Relaxed surfaces of Sc4CoAs (P4/mcc)

Miller indices refer to the conventional cell with roughly a = 6.4 Å, c = 5.7 Å. A slab's termination, or an adsorbate's site, needn't be the most stable one. Unless it was free, the lattice is the bulk crystal's, which may come from another functional.

A (211) slab (16 As, 16 Co and 64 Sc atoms), relaxed in r2SCAN:
96
Lattice="10.8005 0 0 1.3889 17.2956 0 0 0 23.9269" pbc="T T F"
Sc 2.081 1.038 7.249
Sc 2.775 9.686 7.249
Sc 6.127 0.257 7.63
Sc 6.822 8.905 7.63
Sc 1.457 5.114 7.824
Sc 6.856 5.233 7.775
Sc 2.151 13.762 7.824
Sc 7.55 13.881 7.775
Sc 4.23 3.208 8.172
Sc 4.924 11.856 8.172
Sc 9.851 3.234 8.294
Sc 10.545 11.881 8.294
As 7.226 2.612 8.395
As 7.921 11.26 8.395
Sc 4.111 6.958 8.525
Sc 4.806 15.606 8.525
Co 4.257 0.701 8.629
Co 4.952 9.349 8.629
Co 1.643 2.917 8.835
Sc 9.438 6.731 8.806
Co 2.337 11.565 8.835
Sc 10.132 15.379 8.806
As 10.84 0.746 8.98
As 11.534 9.394 8.98
As 5.387 4.902 10.001
As 6.081 13.55 10.001
Co 10.778 4.957 10.05
Co 11.472 13.605 10.05
Sc 8.366 0.833 10.343
Sc 2.693 1.052 10.309
Sc 9.06 9.481 10.343
Sc 3.387 9.7 10.309
Sc 6.566 7.489 10.515
Sc 7.261 16.136 10.515
Sc 2.569 4.554 10.577
Sc 8.152 4.578 10.63
Sc 3.263 13.202 10.577
Sc 8.846 13.225 10.63
Sc 0.916 7.338 10.773
Sc 1.611 15.986 10.773
Sc 5.604 2.194 10.965
Sc 6.298 10.842 10.965
Sc 10.88 2.524 11.186
Sc 11.575 11.172 11.186
As 3.752 7.04 11.272
As 4.446 15.688 11.272
Co 9.149 6.995 11.378
Co 9.843 15.643 11.378
Co 6.872 0.422 12.549
Co 7.566 9.07 12.549
As 1.469 0.377 12.655
Sc 5.141 4.893 12.74
As 2.163 9.025 12.655
Sc 5.835 13.541 12.74
Sc 10.417 5.223 12.962
Sc 11.111 13.871 12.962
Sc 4.304 0.079 13.153
Sc 4.999 8.727 13.153
Sc 7.869 2.839 13.297
Sc 2.652 2.863 13.35
Sc 3.346 11.511 13.35
Sc 8.564 11.487 13.297
Sc 10.149 8.576 13.412
Sc 10.844 17.224 13.412
Sc 2.528 6.365 13.618
Sc 7.655 6.584 13.584
Sc 3.222 15.013 13.618
Sc 8.35 15.232 13.584
Co 5.243 2.46 13.876
As 10.634 2.515 13.926
Co 5.937 11.108 13.876
As 11.329 11.163 13.926
As 5.181 6.671 14.947
As 5.875 15.319 14.947
Sc 6.583 0.686 15.121
Co 3.578 4.5 15.092
Sc 7.278 9.334 15.121
Co 4.272 13.148 15.092
Co 0.963 6.716 15.297
Co 1.657 15.364 15.297
Sc 1.109 0.459 15.402
Sc 1.804 9.107 15.402
As 8.795 4.805 15.532
As 9.489 13.453 15.532
Sc 6.17 4.184 15.632
Sc 6.864 12.831 15.632
Sc 0.991 4.209 15.755
Sc 1.685 12.857 15.755
Sc 3.764 2.303 16.103
Sc 4.458 10.951 16.103
Sc 9.165 2.184 16.152
Sc 9.86 10.832 16.152
Sc 9.894 7.16 16.297
Sc 10.588 15.808 16.297
Sc 3.139 6.379 16.678
Sc 3.834 15.027 16.678

A (100) slab (8 As, 8 Co and 32 Sc atoms), relaxed in r2SCAN:
48
Lattice="5.8209 0 0 0 12.866 0 0 0 27.766" pbc="T T F"
As 4.364 3.216 7.794
As 1.454 9.65 7.794
Sc 5.702 1.046 8.673
Sc 3.027 5.386 8.672
Sc 0.116 7.48 8.672
Sc 2.792 11.82 8.673
Sc 2.87 1.996 9.666
Sc 0.038 4.437 9.666
Sc 2.948 8.429 9.666
Sc 5.781 10.87 9.666
Co 1.411 -0.001 10.558
Co 4.321 0.001 10.558
Co 1.498 6.434 10.557
Co 4.409 6.432 10.557
Sc 5.79 1.964 11.733
Sc 2.94 4.47 11.732
Sc 0.03 8.396 11.732
Sc 2.879 10.902 11.733
Sc 2.887 1.068 12.686
Sc 0.022 5.365 12.685
Sc 2.933 7.501 12.685
Sc 5.798 11.798 12.686
As 1.456 3.217 13.877
As 4.365 3.216 13.889
As 4.366 9.649 13.877
As 1.455 9.65 13.889
Sc 5.799 1.068 15.081
Sc 2.934 5.365 15.08
Sc 0.023 7.501 15.08
Sc 2.888 11.798 15.081
Sc 2.881 1.963 16.034
Sc 0.031 4.469 16.033
Sc 2.942 8.397 16.033
Sc 5.791 10.903 16.034
Co 1.412 0.001 17.209
Co 4.323 -0.001 17.209
Co 1.5 6.432 17.208
Co 4.41 6.434 17.208
Sc 5.783 1.996 18.101
Sc 2.951 4.437 18.1
Sc 0.04 8.429 18.1
Sc 2.873 10.87 18.101
Sc 2.794 1.047 19.094
Sc 0.119 5.387 19.093
Sc 3.029 7.479 19.093
Sc 5.705 11.819 19.094
As 1.457 3.217 19.972
As 4.367 9.649 19.972

A (110) slab (8 As, 8 Co and 32 Sc atoms), relaxed in r2SCAN:
48
Lattice="5.8209 0 0 0 9.0976 0 0 0 32.8803" pbc="T T F"
Sc 2.91 0.718 7.669
Sc 0 8.38 7.669
Sc 0 2.162 8.962
Sc 2.91 6.936 8.962
Co 1.455 0 9.548
Co 4.366 0 9.548
As 1.455 4.549 9.607
As 4.366 4.549 9.607
Sc 2.91 2.25 10.346
Sc 0 6.848 10.346
Sc 0 0.642 11.756
Sc 2.91 8.455 11.756
Sc 0 3.901 12.001
Sc 2.91 5.196 12.001
Sc 2.91 2.379 13.531
Sc 0 6.719 13.531
As 1.455 0 14.151
As 4.366 0 14.151
Co 1.455 4.549 14.188
Co 4.366 4.549 14.188
Sc 0 2.381 14.818
Sc 2.91 6.717 14.818
Sc 2.91 3.894 16.346
Sc 0 5.203 16.346
Sc 2.91 0.654 16.535
Sc 0 8.443 16.535
Sc 0 2.169 18.062
Sc 2.91 6.929 18.062
Co 1.455 0 18.692
Co 4.366 0 18.692
As 1.455 4.549 18.73
As 4.366 4.549 18.73
Sc 2.91 2.17 19.35
Sc 0 6.928 19.35
Sc 0 0.648 20.879
Sc 2.91 8.45 20.879
Sc 0 3.906 21.124
Sc 2.91 5.191 21.124
Sc 2.91 2.298 22.534
Sc 0 6.799 22.534
As 1.455 0 23.274
As 4.366 0 23.274
Co 1.455 4.549 23.332
Co 4.366 4.549 23.332
Sc 0 2.387 23.919
Sc 2.91 6.71 23.919
Sc 2.91 3.83 25.21
Sc 0 5.268 25.21

A (111) slab (12 As, 12 Co and 48 Sc atoms), relaxed in r2SCAN:
72
Lattice="9.0976 0 0 0 14.775 0 0 0 25.6527" pbc="T T F"
Sc 2.187 2.165 7.936
Sc 7.03 9.805 7.946
Co 4.44 1.009 7.987
As 2.407 14.194 8.091
Sc 3.842 5.064 8.471
Sc 0.75 5.454 8.518
Sc 5.066 13.046 8.495
Sc 8.484 12.741 8.58
Sc 1.896 8.977 8.787
Sc 6.722 1.316 8.939
As 4.41 10.216 8.857
As 8.963 2.803 9.051
Co 4.587 2.863 9.363
Co 8.923 10.372 9.465
Sc 6.735 4.533 9.613
Sc 2.167 12.02 9.714
Sc 5.112 7.719 10.077
Sc 8.314 7.888 10.088
Sc 0.636 0.304 10.304
Sc 3.717 0.533 10.305
Sc 6.776 11.153 10.631
Sc 2.298 3.614 10.661
Co 4.528 5.227 10.946
As 9.042 5.26 11.075
As 4.448 12.704 11.139
Co 9.013 12.663 11.125
Sc 2.335 6.788 11.171
Sc 6.89 14.207 11.492
Sc 3.819 9.987 11.845
Sc 0.627 10.184 11.849
Sc 5.219 2.81 11.863
Sc 8.379 2.586 12.014
Sc 6.62 5.947 12.412
Sc 2.074 13.354 12.62
As 9.064 7.443 12.7
Co 4.47 7.514 12.687
Co 9.019 0.127 12.95
As 4.515 0.198 12.937
Sc 6.623 9.062 13.017
Sc 2.071 1.694 13.225
Sc 3.83 5.055 13.622
Sc 0.67 4.831 13.773
Sc 5.175 12.231 13.788
Sc 8.367 12.429 13.792
Sc 2.341 8.209 14.145
Sc 6.884 0.853 14.466
As 8.997 9.712 14.498
Co 4.464 9.753 14.512
As 4.494 2.381 14.562
Co 9.077 2.414 14.691
Sc 6.847 4.027 14.976
Sc 2.227 11.263 15.006
Sc 8.265 7.107 15.331
Sc 5.185 7.337 15.333
Sc 3.765 14.529 15.549
Sc 0.563 14.696 15.56
Sc 6.716 10.396 15.923
Sc 2.186 3.108 16.023
Co 4.374 12.044 16.172
Co 0.039 4.777 16.272
As 4.414 4.838 16.585
Sc 2.173 6.325 16.698
As 8.959 12.199 16.78
Sc 6.445 13.438 16.849
Sc 5.299 2.188 17.118
Sc 0.518 9.37 17.142
Sc 3.935 9.675 17.056
Sc 8.392 2.578 17.166
As 6.957 8.221 17.546
Co 8.988 6.628 17.649
Sc 6.735 5.476 17.702
Sc 2.481 12.61 17.69

A (101) slab (12 As, 12 Co and 48 Sc atoms), relaxed in r2SCAN:
72
Lattice="10.8005 0 0 3.1372 10.3348 0 0 0 26.4156" pbc="T T F"
As 10.136 3.576 7.504
As 6.304 8.743 7.504
Sc 8.621 0.976 7.598
Sc 3.449 1.155 7.579
Sc 4.789 6.144 7.598
Sc 10.418 6.323 7.579
Co 4.693 3.588 8.073
Co 11.662 8.756 8.073
Sc 2.062 3.969 8.154
Sc 7.315 4.013 8.171
Sc 9.031 9.136 8.154
Sc 3.484 9.181 8.171
Sc 11.185 1.709 9.64
Sc 7.354 6.877 9.64
Sc 5.685 1.692 9.683
Sc 12.654 6.86 9.683
Co 3.011 2.217 9.905
Co 9.98 7.385 9.905
As 8.423 2.245 10.024
As 4.592 7.412 10.024
Sc 9.747 4.776 10.22
Sc 5.916 9.944 10.22
Sc 4.413 4.581 10.304
Sc 11.381 9.748 10.304
Sc 1.663 3.731 11.707
Sc 8.632 8.899 11.707
Sc 7.122 3.936 11.904
Sc 3.29 9.103 11.904
Co 1.45 1.095 12.1
Co 8.419 6.262 12.1
As 6.824 1.054 12.232
As 2.992 6.221 12.232
Sc 4.028 1.706 12.372
Sc 10.996 6.873 12.372
Sc 9.673 1.652 12.499
Sc 5.841 6.819 12.499
Sc 9.485 4.545 13.917
Sc 5.654 9.713 13.917
Sc 4.33 4.492 14.043
Sc 11.299 9.659 14.043
As 12.334 5.143 14.183
As 8.503 10.311 14.183
Co 6.908 5.102 14.316
Co 13.877 10.27 14.316
Sc 1.236 2.261 14.512
Sc 8.205 7.429 14.512
Sc 6.694 2.466 14.709
Sc 2.863 7.633 14.709
Sc 3.945 1.616 16.111
Sc 10.914 6.784 16.111
Sc 9.411 1.421 16.195
Sc 5.579 6.589 16.195
As 10.735 3.953 16.392
As 6.903 9.12 16.392
Co 5.347 3.98 16.51
Co 12.316 9.147 16.51
Sc 2.673 4.505 16.732
Sc 9.642 9.672 16.732
Sc 7.973 4.488 16.775
Sc 4.141 9.655 16.775
Sc 1.042 2.184 18.244
Sc 8.011 7.351 18.244
Sc 6.296 2.229 18.261
Co 3.665 2.609 18.342
Sc 2.464 7.396 18.261
Co 10.634 7.776 18.342
Sc 3.569 0.054 18.817
Sc 4.908 5.042 18.837
Sc 10.538 5.221 18.817
Sc 11.877 10.209 18.837
As 9.022 2.622 18.911
As 5.191 7.789 18.911

A (102) slab (16 As, 16 Co and 64 Sc atoms), relaxed in r2SCAN:
96
Lattice="12.866 0 0 0 14.1215 0 0 0 25.5068" pbc="T T F"
Co 0.143 10.311 7.927
Co 6.576 10.311 7.927
Sc 1.126 5.364 8.088
Sc 7.559 5.364 8.088
Sc 5.433 12.483 8.195
Sc 11.866 12.483 8.195
As 3.247 6.942 8.361
As 9.68 6.942 8.361
Sc 4.307 4.511 8.549
Sc 10.74 4.511 8.549
Sc 2.118 11.702 8.573
Sc 8.551 11.702 8.573
As 3.278 0.03 8.689
As 9.711 0.03 8.689
Sc 4.466 9.463 9.108
Sc 10.899 9.463 9.108
Sc 2 2.483 9.253
Sc 8.433 2.483 9.253
Sc 1.272 8.698 9.529
Sc 7.705 8.698 9.529
Sc 5.281 1.684 9.761
Sc 11.714 1.684 9.761
Co 6.423 4.187 10.015
Co 12.856 4.187 10.015
Co 0.019 11.256 10.225
Co 6.452 11.256 10.225
Sc 5.392 6.645 10.54
Sc 11.825 6.645 10.54
Sc 1.056 13.682 10.729
Sc 7.489 13.682 10.729
Sc 2.066 5.798 10.937
Sc 8.499 5.798 10.937
Sc 4.408 12.827 11.077
Sc 10.841 12.827 11.077
As 3.265 8.299 11.338
As 9.698 8.299 11.338
As 3.196 1.301 11.567
As 9.629 1.301 11.567
Sc 4.45 3.892 11.787
Sc 10.883 3.892 11.787
Sc 2 10.849 11.902
Sc 8.433 10.849 11.902
Sc 1.024 3.019 12.204
Sc 7.457 3.019 12.204
Sc 5.301 10.013 12.268
Sc 11.734 10.013 12.268
Co 0.009 5.436 12.676
Co 6.442 5.436 12.676
Co 6.424 12.422 12.831
Co 12.857 12.422 12.831
Sc 1.132 7.845 13.239
Sc 7.565 7.845 13.239
Sc 5.409 0.718 13.303
Sc 11.842 0.718 13.303
Sc 4.433 7.009 13.605
Sc 10.866 7.009 13.605
Sc 1.983 13.966 13.72
Sc 8.416 13.966 13.72
As 3.237 2.436 13.94
As 9.67 2.436 13.94
As 3.168 9.559 14.169
As 9.601 9.559 14.169
Sc 2.025 5.031 14.43
Sc 8.458 5.031 14.43
Sc 4.367 12.061 14.57
Sc 10.8 12.061 14.57
Sc 5.377 4.176 14.778
Sc 11.81 4.176 14.778
Sc 1.041 11.213 14.967
Sc 7.474 11.213 14.967
Co 6.414 6.602 15.282
Co 12.847 6.602 15.282
Co 0.01 13.671 15.492
Co 6.443 13.671 15.492
Sc 1.152 2.052 15.746
Sc 7.585 2.052 15.746
Sc 5.161 9.16 15.978
Sc 11.594 9.16 15.978
Sc 4.433 1.254 16.253
Sc 10.866 1.254 16.253
Sc 1.967 8.395 16.399
Sc 8.4 8.395 16.399
As 3.155 3.707 16.817
As 9.588 3.707 16.817
Sc 4.315 6.156 16.934
Sc 10.748 6.156 16.934
Sc 2.126 13.347 16.958
Sc 8.559 13.347 16.958
As 3.186 10.916 17.145
As 9.619 10.916 17.145
Sc 1 5.376 17.312
Sc 7.433 5.376 17.312
Sc 5.307 12.494 17.419
Sc 11.74 12.494 17.419
Co 6.29 7.547 17.579
Co 12.723 7.547 17.579

A (112) slab (12 As, 12 Co and 48 Sc atoms), relaxed in r2SCAN:
72
Lattice="9.0976 0 0 0 10.8005 0 0 0 28.9018" pbc="T T F"
Sc 2.121 2.724 7.624
Sc 2.428 8.125 7.624
As 4.508 3.778 8.033
As 0.041 9.179 8.033
Sc 5.023 1.053 8.365
Sc 8.455 1.192 8.419
Sc 8.623 6.454 8.365
Sc 5.192 6.592 8.419
Co 0.146 3.79 8.611
Co 4.403 9.19 8.611
Sc 2.273 5.273 9.303
Sc 2.276 10.673 9.303
Sc 6.896 4.103 9.667
Sc 6.751 9.504 9.667
As 9.058 0.092 10.846
Co 4.523 0.155 10.76
Sc 3.914 2.724 10.777
Sc 0.672 2.862 10.769
As 4.589 5.492 10.846
Co 0.026 5.555 10.76
Sc 0.635 8.124 10.777
Sc 3.877 8.262 10.769
Sc 6.71 1.436 11.568
Sc 6.936 6.836 11.568
Sc 2.382 0.36 12.409
Sc 2.167 5.76 12.409
Sc 8.426 4.494 13.149
Sc 5.221 9.894 13.149
Co 4.549 1.672 13.215
Co -0.001 7.073 13.215
As 9.089 1.711 13.319
Sc 5.209 4.28 13.292
As 4.557 7.111 13.319
Sc 8.437 9.681 13.292
Sc 2.416 3.026 14.129
Sc 2.133 8.426 14.129
Sc 6.682 1.859 14.773
Sc 6.965 7.26 14.773
Sc 3.889 0.605 15.61
As 0.008 3.175 15.583
Sc 0.66 6.005 15.61
As 4.54 8.575 15.583
Co 4.548 3.213 15.687
Co 0.001 8.613 15.687
Sc 0.672 0.392 15.753
Sc 3.877 5.792 15.753
Sc 6.716 4.526 16.492
Sc 6.93 9.926 16.493
Sc 2.388 3.45 17.334
Sc 2.161 8.85 17.334
Sc 8.426 2.024 18.133
Sc 5.184 2.162 18.125
Co 4.575 4.731 18.142
As 0.04 4.794 18.056
Sc 5.22 7.424 18.133
Sc 8.463 7.562 18.125
Co 9.072 10.131 18.142
As 4.509 10.194 18.056
Sc 2.202 0.782 19.235
Sc 2.347 6.182 19.235
Sc 6.822 5.013 19.599
Sc 6.825 10.413 19.599
Co 8.952 1.095 20.291
Co 4.694 6.496 20.291
Sc 0.643 3.693 20.483
Sc 4.074 3.832 20.537
Sc 3.906 9.094 20.483
Sc 0.475 9.232 20.537
As 4.59 1.107 20.869
As 9.057 6.507 20.869
Sc 6.976 2.161 21.277
Sc 6.67 7.561 21.277

A (332) slab (16 As, 16 Co and 64 Sc atoms, net moment 1.4 μB), relaxed in r2SCAN:
96
Lattice="9.0976 0 0 0 19.6905 0 0 0 25.6578" pbc="T T F"
Sc 6.775 5.25 7.629
Sc 8.574 8.32 7.637
Sc 6.618 15.043 7.709
Sc 5.047 18.183 7.686
Co 9.055 4.295 7.882
As 7.03 2.659 8.283
As 0.064 15.808 8.497
As 4.511 6.133 8.634
Sc 2.594 14.733 8.592
Sc 2.216 4.824 8.771
Co 9.072 6.395 8.844
Sc 0.581 1.757 8.94
Sc 2.311 8.06 8.929
Co 4.72 16.214 8.943
Sc 2.221 17.874 8.92
Sc 0.726 11.171 9.015
Sc 3.819 11.464 9.017
Sc 3.889 1.371 9.064
Sc 6.916 17.21 9.915
Sc 6.77 7.397 9.961
Co 9.02 8.998 10.014
As 4.587 9.052 10.149
Co 4.57 18.836 10.051
As 9.065 18.917 10.052
Sc 6.729 0.796 10.228
Sc 8.304 4.238 10.227
Sc 6.914 10.694 10.187
Sc 5.261 13.988 10.167
Sc 5.213 3.969 10.283
Sc 8.433 13.849 10.274
Sc 0.69 6.792 11.297
Sc 3.845 16.567 11.301
Sc 2.319 0.115 11.41
Sc 2.207 9.959 11.407
Co 9.078 11.585 11.431
Co 4.516 1.698 11.533
Sc 3.888 6.636 11.504
Sc 2.17 13.166 11.478
Sc 0.657 16.501 11.454
As 9.059 1.861 11.624
Sc 2.397 3.303 11.586
As 4.561 11.653 11.619
Sc 8.433 9.317 12.679
Sc 5.183 19.122 12.717
Sc 6.685 2.741 12.837
As 0.016 4.391 12.838
Sc 6.953 12.568 12.796
As 4.532 14.133 12.807
Co 0.014 14.199 12.789
Sc 6.955 15.799 12.798
Co 4.53 4.329 12.852
Sc 6.692 5.971 12.858
Sc 8.459 19.093 12.928
Sc 5.211 9.217 12.973
As 9.087 6.88 14.029
Sc 2.155 15.218 14.035
As 4.579 16.676 14.026
Sc 0.662 11.899 14.142
Co 0.021 16.819 14.121
Sc 3.901 2.026 14.179
Sc 2.375 5.352 14.162
Co 4.565 6.945 14.215
Sc 2.338 8.573 14.24
Sc 0.703 1.975 14.347
Sc 2.223 18.4 14.279
Sc 3.854 11.747 14.355
Sc 8.426 14.565 15.349
Sc 5.208 4.68 15.37
Sc 5.315 14.303 15.435
Sc 6.921 17.743 15.404
Sc 8.379 4.552 15.48
Sc 6.731 7.844 15.466
As 9.062 9.489 15.506
Co 4.626 9.537 15.638
As 4.597 19.32 15.596
Co 9.071 19.398 15.597
Sc 6.736 1.334 15.726
Sc 6.878 11.141 15.693
Sc 0.734 7.068 16.626
Sc 3.826 7.358 16.634
Sc 0.657 17.179 16.606
Sc 2.35 0.671 16.733
Co 8.927 2.324 16.703
Sc 2.239 10.481 16.718
Sc 3.984 16.815 16.709
Co 4.605 12.149 16.806
Sc 2.363 13.712 16.857
As 0.052 12.429 17.011
Sc 1.955 3.809 17.053
As 4.487 2.727 17.16
As 6.614 15.889 17.363
Co 4.601 14.29 17.828
Sc 7.027 3.496 17.94
Sc 8.606 0.362 17.96
Sc 5.069 10.203 18.007
Sc 6.86 13.289 17.998

A (102) slab (16 As, 16 Co and 64 Sc atoms), relaxed in r2SCAN with the first 40 atoms held:
96
Lattice="12.866 0 0 0 14.1215 0 0 0 25.0039" pbc="T T F"
Sc 1.997 3.372 10.484
Sc 8.43 3.372 10.484
Sc 4.436 10.433 10.484
Sc 10.869 10.433 10.484
As 3.217 5.93 10.925
As 9.65 5.93 10.925
As 3.217 12.991 10.925
As 9.65 12.991 10.925
Sc 4.436 1.426 11.365
Sc 10.869 1.426 11.365
Sc 1.997 8.487 11.365
Sc 8.43 8.487 11.365
Sc 1.068 0.58 11.748
Sc 7.501 0.58 11.748
Sc 5.365 7.641 11.748
Sc 11.798 7.641 11.748
Co 0 2.999 12.251
Co 6.433 2.999 12.251
Co 0 10.06 12.251
Co 6.433 10.06 12.251
Sc 1.068 5.418 12.753
Sc 7.501 5.418 12.753
Sc 5.365 12.479 12.753
Sc 11.798 12.479 12.753
Sc 4.436 4.572 13.136
Sc 10.869 4.572 13.136
Sc 1.997 11.633 13.136
Sc 8.43 11.633 13.136
As 3.217 0.069 13.576
As 9.65 0.069 13.576
As 3.217 7.13 13.576
As 9.65 7.13 13.576
Sc 1.997 2.626 14.017
Sc 8.43 2.626 14.017
Sc 4.436 9.687 14.017
Sc 10.869 9.687 14.017
Sc 5.365 1.78 14.399
Sc 11.798 1.78 14.399
Sc 1.068 8.841 14.399
Sc 7.501 8.841 14.399
Sc 0.965 2.962 7.679
Sc 7.398 2.962 7.679
Sc 5.468 10.023 7.679
Sc 11.901 10.023 7.679
As 3.144 4.523 7.899
As 9.577 4.523 7.899
As 3.289 11.584 7.899
As 9.722 11.584 7.899
Sc 4.155 2.087 8.184
Sc 10.588 2.087 8.184
Sc 2.278 9.147 8.184
Sc 8.711 9.147 8.184
Sc 4.485 7.006 8.708
Sc 10.918 7.006 8.708
Sc 1.948 14.066 8.708
Sc 8.381 14.066 8.708
Sc 1.261 6.306 9.118
Sc 7.694 6.306 9.118
Sc 5.172 13.366 9.118
Sc 11.605 13.366 9.118
Co 6.381 1.727 9.548
Co 12.814 1.727 9.548
Co 0.052 8.788 9.548
Co 6.485 8.788 9.548
Sc 5.33 4.198 10.096
Sc 11.763 4.198 10.096
Sc 1.103 11.259 10.096
Sc 7.536 11.259 10.096
Co 6.41 4.187 14.824
Co 12.843 4.187 14.824
Co 0.023 11.248 14.824
Co 6.456 11.248 14.824
Sc 5.185 6.773 15.424
Sc 11.618 6.773 15.424
Sc 1.248 13.833 15.424
Sc 7.681 13.833 15.424
Sc 1.984 6.021 15.837
Sc 8.417 6.021 15.837
Sc 4.449 13.082 15.837
Sc 10.882 13.082 15.837
Sc 4.328 3.817 16.546
Sc 10.761 3.817 16.546
Sc 2.105 10.878 16.546
Sc 8.538 10.878 16.546
As 3.178 1.429 16.565
As 9.611 1.429 16.565
As 3.255 8.489 16.565
As 9.688 8.489 16.565
Sc 1.008 2.974 16.931
Sc 7.441 2.974 16.931
Sc 5.425 10.035 16.931
Sc 11.858 10.035 16.931
Co 6.345 5.196 17.041
Co 12.778 5.196 17.041
Co 0.088 12.256 17.041
Co 6.521 12.256 17.041

A (001) slab (8 As, 8 Co and 32 Sc atoms), relaxed in r2SCAN:
48
Lattice="9.0976 0 0 0 9.0976 0 0 0 26.5419" pbc="T T F"
As 4.549 0 7.693
Co 4.549 4.549 7.922
Sc 2.196 0.674 8.948
Sc 6.902 8.423 8.948
Sc 8.437 2.13 9.031
Sc 5.22 2.358 8.954
Sc 3.877 6.74 8.954
Sc 0.661 6.967 9.031
Sc 2.401 3.868 9.066
Sc 6.696 5.23 9.066
As 0 4.549 10.105
Co 0 0 10.293
As 4.549 0 10.307
Co 4.549 4.549 10.508
Sc 6.958 0.681 11.783
Sc 0.679 2.198 11.812
Sc 8.419 6.9 11.812
Sc 2.14 8.417 11.783
Sc 3.874 2.403 11.85
Sc 6.75 3.883 11.875
Sc 2.348 5.215 11.875
Sc 5.224 6.695 11.85
Co 0 0 13.194
As 4.549 0 13.204
As 0 4.549 13.336
Co 4.549 4.549 13.346
Sc 2.201 0.666 14.664
Sc 8.423 2.146 14.689
Sc 5.228 2.351 14.727
Sc 3.87 6.747 14.727
Sc 0.675 6.952 14.689
Sc 6.897 8.431 14.664
Sc 2.409 3.869 14.756
Sc 6.689 5.229 14.756
Co 0 0 16.032
As 0 4.549 16.233
Co 4.549 4.549 16.247
As 4.549 0 16.435
Sc 6.95 0.681 17.473
Sc 3.888 2.418 17.508
Sc 5.21 6.679 17.508
Sc 2.148 8.417 17.473
Sc 0.671 2.191 17.585
Sc 6.744 3.875 17.592
Sc 2.353 5.223 17.592
Sc 8.426 6.907 17.585
Co 0 0 18.617
As 0 4.549 18.846

A (001) slab (8 As, 8 Co and 32 Sc atoms), relaxed in r2SCAN with the first 24 atoms held:
48
Lattice="9.0976 0 0 0 9.0976 0 0 0 25.0866" pbc="T T F"
Sc 2.167 0.657 10.36
Sc 8.441 2.167 10.36
Sc 5.205 2.382 10.36
Sc 2.382 3.892 10.36
Sc 6.716 5.205 10.36
Sc 3.892 6.716 10.36
Sc 0.657 6.931 10.36
Sc 6.931 8.441 10.36
Co 0 0 11.816
As 4.549 0 11.816
As 0 4.549 11.816
Co 4.549 4.549 11.816
Sc 6.931 0.657 13.271
Sc 0.657 2.167 13.271
Sc 3.892 2.382 13.271
Sc 6.716 3.892 13.271
Sc 2.382 5.205 13.271
Sc 5.205 6.716 13.271
Sc 8.441 6.931 13.271
Sc 2.167 8.441 13.271
Co 0 0 14.726
As 4.549 0 14.726
As 0 4.549 14.726
Co 4.549 4.549 14.726
Sc 6.936 0.7 7.558
Sc 0.7 2.162 7.558
Sc 3.849 2.387 7.558
Sc 6.711 3.849 7.558
Sc 2.387 5.249 7.558
Sc 5.249 6.711 7.558
Sc 8.398 6.936 7.558
Sc 2.162 8.398 7.558
As 4.549 0 8.678
As 0 4.549 8.678
Co 0 0 8.915
Co 4.549 4.549 8.915
Sc 2.2 0.633 16.169
Sc 8.465 2.2 16.169
Sc 5.181 2.349 16.169
Sc 2.349 3.916 16.169
Sc 6.749 5.181 16.169
Sc 3.916 6.749 16.169
Sc 0.633 6.898 16.169
Sc 6.898 8.465 16.169
Co 0 0 17.202
Co 4.549 4.549 17.202
As 4.549 0 17.404
As 0 4.549 17.404
